Relaxed structures: P21/c HfO2(11-1) on P21/c La2SiO5(010)

3 cells of HfO2(11-1) on 2 of La2SiO5(010), with [1-10] along [001]; the film is strained by −1.4% and −4.4% in the plane and +2.2% along its normal. The learned potential PET-MAD placed the film on the substrate, for up to three pairs of terminations. DFT then relaxed up to 6 Å on each side of the interface, with the rest of the substrate held and the rest of the film rigid, and the same atoms of each slab alone.

The strained slab of P21/c HfO2(11-1) alone (72 Hf and 144 O atoms), relaxed in r2SCAN+rVV10:
216
Lattice="7.0117 0 0 1.0877 17.5877 0 0 0 32" pbc="T T F"
O 7.085 3.629 6.692
O 2.773 9.491 6.692
O 5.473 15.354 6.692
O 1.955 5.845 7.082
O 4.654 11.708 7.082
O 7.354 17.57 7.082
O 4.297 3.114 7.218
O 6.997 8.977 7.218
O 2.685 14.839 7.218
Hf 6.231 2.126 7.59
Hf 1.918 7.989 7.59
Hf 4.618 13.851 7.59
O 1.137 1.388 7.709
O 5.694 5.682 7.736
O 3.836 7.25 7.709
O 1.382 11.545 7.735
O 6.536 13.113 7.71
O 4.082 17.407 7.736
Hf 3.726 5.151 7.881
Hf 6.426 11.014 7.881
Hf 2.114 16.877 7.881
Hf 3.006 1.87 8.204
Hf 0.499 4.852 8.159
Hf 5.705 7.732 8.204
Hf 3.199 10.715 8.159
Hf 1.393 13.595 8.204
Hf 5.899 16.578 8.159
O 2.314 3.771 8.704
O 5.013 9.634 8.704
O 7.713 15.496 8.704
O 4.819 1.126 8.936
O 0.507 6.988 8.936
O 3.207 12.851 8.936
O 6.593 3.247 9.228
O 2.28 9.11 9.228
O 4.98 14.972 9.228
O 3.664 5.507 9.884
O 6.364 11.369 9.884
O 2.052 17.232 9.884
O 2.629 1.742 10.263
O 5.329 7.605 10.263
O 1.017 13.467 10.263
O 0.855 4.992 10.514
O 3.555 10.854 10.514
O 6.255 16.717 10.514
Hf 2.665 3.88 10.823
Hf 5.365 9.742 10.823
Hf 1.053 15.605 10.823
O 4.531 3.143 10.974
O 7.23 9.005 10.974
O 2.918 14.868 10.974
Hf 4.524 1.039 11.081
Hf 7.224 6.902 11.081
Hf 2.912 12.764 11.081
Hf 6.452 3.606 11.269
Hf 2.14 9.469 11.269
Hf 4.84 15.331 11.269
O 6.437 1.497 11.394
O 2.125 7.36 11.394
O 4.825 13.222 11.394
Hf 1.287 0.813 11.575
Hf 3.987 6.676 11.575
Hf 6.687 12.538 11.575
O 5.788 5.518 11.863
O 1.476 11.381 11.863
O 4.176 17.243 11.863
O 1.313 2.931 12.116
O 4.013 8.793 12.116
O 6.713 14.656 12.116
O 3.117 5.004 12.463
O 5.817 10.867 12.463
O 1.505 16.729 12.463
O 4.272 1.448 13.128
O 6.972 7.311 13.128
O 2.66 13.174 13.128
O 6.069 3.507 13.475
O 1.757 9.37 13.475
O 4.457 15.232 13.475
O 1.585 0.935 13.726
O 4.285 6.798 13.726
O 6.985 12.66 13.726
Hf 6.095 5.64 14.029
Hf 1.783 11.502 14.029
Hf 4.483 17.365 14.029
O 0.953 4.937 14.163
O 3.652 10.799 14.163
O 6.352 16.662 14.163
Hf 0.91 2.845 14.31
Hf 3.61 8.708 14.31
Hf 6.309 14.571 14.31
Hf 2.87 5.383 14.486
Hf 5.57 11.245 14.486
Hf 1.258 17.108 14.486
O 2.826 3.293 14.637
O 5.526 9.155 14.637
O 1.214 15.018 14.637
Hf 4.697 2.591 14.767
Hf 7.397 8.454 14.767
Hf 3.085 14.316 14.767
O 6.505 1.432 15.071
O 2.193 7.295 15.071
O 4.893 13.158 15.071
O 4.723 4.722 15.322
O 7.423 10.585 15.322
O 3.111 16.448 15.322
O 3.819 0.919 15.67
O 6.519 6.782 15.67
O 2.207 12.644 15.67
O 0.662 3.226 16.334
O 3.362 9.088 16.334
O 6.061 14.951 16.334
O 2.459 5.285 16.681
O 5.159 11.147 16.681
O 7.858 17.01 16.681
O 4.987 2.713 16.933
O 0.675 8.575 16.933
O 3.375 14.438 16.933
Hf 6.797 1.554 17.236
Hf 2.485 7.417 17.236
Hf 5.185 13.28 17.236
O 1.654 0.852 17.37
O 4.354 6.714 17.37
O 7.054 12.577 17.37
Hf 4.311 4.623 17.517
Hf 7.011 10.485 17.517
Hf 2.699 16.348 17.517
Hf 3.572 1.297 17.693
Hf 6.272 7.16 17.693
Hf 1.96 13.022 17.693
O 6.228 5.07 17.844
O 1.916 10.933 17.844
O 4.616 16.795 17.844
Hf 1.087 4.369 17.974
Hf 3.787 10.231 17.974
Hf 6.487 16.094 17.974
O 2.895 3.21 18.278
O 5.595 9.072 18.278
O 1.283 14.935 18.278
O 5.425 0.637 18.529
O 1.113 6.5 18.529
O 3.813 12.362 18.529
O 0.209 2.696 18.877
O 2.909 8.559 18.877
O 5.609 14.421 18.877
O 4.064 5.003 19.541
O 6.763 10.866 19.541
O 2.451 16.728 19.541
O 3.161 1.199 19.888
O 5.861 7.062 19.888
O 1.549 12.924 19.888
O 1.387 4.487 20.139
O 4.086 10.35 20.139
O 6.786 16.212 20.139
Hf 3.186 3.331 20.426
Hf 5.886 9.194 20.426
Hf 1.574 15.056 20.426
O 5.043 2.642 20.631
O 0.732 8.505 20.631
O 3.431 14.367 20.631
Hf 5.032 0.535 20.74
Hf 0.72 6.397 20.74
Hf 3.42 12.26 20.74
Hf 6.967 3.1 20.921
Hf 2.655 8.963 20.921
Hf 5.355 14.825 20.921
O 6.958 1.004 21.015
O 2.647 6.867 21.015
O 5.346 12.729 21.015
Hf 1.81 0.261 21.189
Hf 4.51 6.123 21.189
Hf 7.21 11.986 21.189
O 6.321 5.011 21.501
O 2.009 10.873 21.501
O 4.709 16.736 21.501
O 1.845 2.402 21.742
O 4.545 8.265 21.742
O 7.245 14.127 21.742
O 3.497 4.512 22.123
O 6.197 10.374 22.123
O 1.885 16.237 22.123
O 4.924 0.87 22.788
O 0.612 6.733 22.788
O 3.312 12.595 22.788
O 6.678 3.016 23.073
O 2.366 8.879 23.073
O 5.066 14.741 23.073
O 2.172 0.369 23.307
O 4.872 6.232 23.307
O 7.571 12.094 23.307
Hf 1.466 2.268 23.806
Hf 4.166 8.131 23.806
Hf 6.866 13.993 23.806
Hf 6.682 5.144 23.851
Hf 2.37 11.006 23.851
Hf 5.07 16.869 23.851
Hf 3.45 4.852 24.124
Hf 6.15 10.715 24.124
Hf 1.838 16.578 24.124
O 3.344 2.751 24.276
O 1.479 4.312 24.326
O 6.044 8.614 24.276
O 4.179 10.174 24.326
O 1.732 14.477 24.276
O 6.879 16.037 24.326
Hf 5.257 2.011 24.419
Hf 0.945 7.874 24.419
Hf 3.645 13.736 24.419
O 0.182 1.026 24.799
O 2.882 6.888 24.799
O 5.581 12.751 24.799
O 5.217 4.155 24.927
O 0.905 10.017 24.927
O 3.605 15.88 24.927
O 4.387 0.525 25.323
O 7.086 6.387 25.323
O 2.775 12.25 25.323
